Relaxed crystal structures

Ti2Mn3Ga (P63/mmc), relaxed in r2SCAN:
{"group": "P6_3/mmc", "cell": {"a": 5.008, "c": 8.066}, "sites": [["Ti", "4f", "1/3", "2/3", 0.0685], ["Ga", "2a", 0, 0, 0], ["Mn", "6h", 0.8273, 0.6546, 0.25]]}

Ti6Mn9Ga2Si (P-3m1), relaxed in r2SCAN:
{"group": "P-3m1", "cell": {"a": 4.93, "c": 12.198}, "sites": [["Si", "1a", 0, 0, 0], ["Ga", "2d", "2/3", "1/3", 0.3318], ["Mn", "3f", 0.5, 0, 0.5], ["Mn", "6i", 0.8339, 0.1661, 0.1647], ["Ti", "2c", 0, 0, 0.3782], ["Ti", "2d", "1/3", "2/3", 0.2859], ["Ti", "2d", "1/3", "2/3", 0.0412]]}

Ti6Mn9BeGa2 (C2), relaxed in r2SCAN:
{"group": "C2", "cell": {"a": 8.737, "b": 4.947, "c": 12.05, "beta": 90.48}, "sites": [["Ti", "4c", 0.001, 0, 0.1322], ["Ti", "4c", 0.1684, 0.4935, 0.4564], ["Ti", "4c", 0.1679, 0.4963, 0.2116], ["Mn", "2a", 0, 0.4457, 0], ["Mn", "4c", 0.0799, 0.7478, 0.6575], ["Mn", "4c", 0.0834, 0.2427, 0.6564], ["Mn", "4c", 0.1666, 0.9972, 0.3412], ["Mn", "4c", 0.2227, 0.7754, 0.002], ["Be", "2b", 0, 0.9968, 0.5], ["Ga", "4c", 0.1641, 0.5017, 0.8297]]}

Ti6Mn6Fe3Ga2Si (P-3m1), relaxed in r2SCAN:
{"group": "P-3m1", "cell": {"a": 4.865, "c": 12.182}, "sites": [["Si", "1a", 0, 0, 0], ["Ga", "2d", "2/3", "1/3", 0.334], ["Fe", "3f", 0.5, 0, 0.5], ["Mn", "6i", 0.8336, 0.1664, 0.1644], ["Ti", "2c", 0, 0, 0.3773], ["Ti", "2d", "1/3", "2/3", 0.2894], ["Ti", "2d", "1/3", "2/3", 0.0414]]}

Ti6Mn6Co3Ga2Si (P-3m1), relaxed in r2SCAN:
{"group": "P-3m1", "cell": {"a": 4.836, "c": 12.131}, "sites": [["Si", "1a", 0, 0, 0], ["Ga", "2d", "2/3", "1/3", 0.3344], ["Co", "3f", 0.5, 0, 0.5], ["Mn", "6i", 0.8338, 0.1662, 0.1656], ["Ti", "2c", 0, 0, 0.3787], ["Ti", "2d", "1/3", "2/3", 0.2872], ["Ti", "2d", "1/3", "2/3", 0.0417]]}

Ti4Mn3Ga (Im-3m), relaxed in PBEsol:
{"group": "Im-3m", "cell": {"a": 5.975}, "sites": [["Ga", "2a", 0, 0, 0], ["Mn", "6b", 0, 0.5, 0.5], ["Ti", "8c", 0.25, 0.25, 0.25]]}

Ti2CrFe2Ga (C2/m), relaxed in r2SCAN:
{"group": "C2/m", "cell": {"a": 8.231, "b": 4.84, "c": 4.971, "beta": 124.23}, "sites": [["Ga", "2a", 0, 0, 0], ["Cr", "2c", 0, 0, 0.5], ["Fe", "4f", 0.25, 0.25, 0.5], ["Ti", "4i", 0.3795, 0, 0.1382]]}

Ti3Mn3GaSi2 (P-62m), relaxed in PBEsol:
{"group": "P-62m", "cell": {"a": 6.51, "c": 3.197}, "sites": [["Ti", "3g", 0.5936, 0, 0.5], ["Mn", "3f", 0.2704, 0, 0], ["Ga", "1b", 0, 0, 0.5], ["Si", "2c", "1/3", "2/3", 0]]}

Ti6Mn6Fe3Ga2Si (C2/m), relaxed in r2SCAN:
{"group": "C2/m", "cell": {"a": 8.446, "b": 5.067, "c": 11.864, "beta": 90.12}, "sites": [["Ti", "4i", 0.1671, 0, 0.4594], ["Ti", "4i", 0.1669, 0, 0.2089], ["Ti", "4i", 0.5009, 0, 0.8716], ["Fe", "2a", 0, 0, 0], ["Mn", "4e", 0.25, 0.25, 0], ["Fe", "4i", 0.334, 0, 0.663], ["Mn", "8j", 0.0838, 0.2509, 0.6628], ["Si", "2d", 0, 0.5, 0.5], ["Ga", "4i", 0.1669, 0, 0.8309]]}

Ti6Mn9Ga2Si (R-3m), relaxed in r2SCAN:
{"group": "R-3m", "cell": {"a": 4.936, "c": 36.418}, "sites": [["Si", "3a", 0, 0, 0], ["Ga", "6c", 0, 0, 0.1101], ["Mn", "9d", 0.5, 0, 0.5], ["Mn", "18h", 0.1719, 0.8281, 0.0544], ["Ti", "6c", 0, 0, 0.3198], ["Ti", "6c", 0, 0, 0.2376], ["Ti", "6c", 0, 0, 0.4583]]}

Ti6Mn9Ga2Si (P6322), relaxed in PBEsol:
{"group": "P6_322", "cell": {"a": 8.178, "c": 7.842}, "sites": [["Ga", "2b", 0, 0, 0.25], ["Si", "2c", "1/3", "2/3", 0.25], ["Ga", "2d", "1/3", "2/3", 0.75], ["Mn", "6g", 0.177, 0, 0], ["Mn", "12i", 0.5084, 0.6673, 0.0034], ["Ti", "12i", 0.664, -0.0021, 0.183]]}

Ti6Mn9Ga2Si (C2221), relaxed in r2SCAN:
{"group": "C222_1", "cell": {"a": 8.619, "b": 14.88, "c": 8.132}, "sites": [["Ti", "8c", 0.1645, 0.0037, 0.32], ["Ti", "8c", 0.1701, 0.3321, 0.3024], ["Ti", "8c", 0.1732, 0.3324, 0.6968], ["Mn", "4a", 0.3248, 0, 0], ["Mn", "8c", 0.0678, 0.4081, 0.9999], ["Mn", "8c", 0.0833, 0.2511, 0.0021], ["Mn", "8c", 0.095, 0.0848, 0.0056], ["Mn", "8c", 0.1721, 0.1722, 0.4953], ["Ga", "4b", 0, 0.5, 0.25], ["Ga", "4b", 0, 0.834, 0.25], ["Si", "4b", 0, 0.1694, 0.25]]}

Ti5Mn4Ga (P4/mmm), relaxed in PBEsol:
{"group": "P4/mmm", "cell": {"a": 2.983, "c": 14.892}, "sites": [["Ga", "1a", 0, 0, 0], ["Ti", "2h", 0.5, 0.5, 0.1146], ["Mn", "2g", 0, 0, 0.2021], ["Ti", "2h", 0.5, 0.5, 0.3043], ["Mn", "2g", 0, 0, 0.4019], ["Ti", "1d", 0.5, 0.5, 0.5]]}

Ti6VMn6Fe2Ga2Si (C2/m), relaxed in r2SCAN:
{"group": "C2/m", "cell": {"a": 8.258, "b": 4.978, "c": 12.493, "beta": 103.25}, "sites": [["Si", "2a", 0, 0, 0], ["Ga", "4i", 0.118, 0, 0.3305], ["Mn", "4i", 0.2293, 0, 0.1633], ["Mn", "8j", 0.969, 0.2553, 0.1636], ["V", "2c", 0, 0, 0.5], ["Fe", "4f", 0.25, 0.25, 0.5], ["Ti", "4i", 0.3208, 0, 0.9599], ["Ti", "4i", 0.2379, 0, 0.7157], ["Ti", "4i", 0.4642, 0, 0.3751]]}
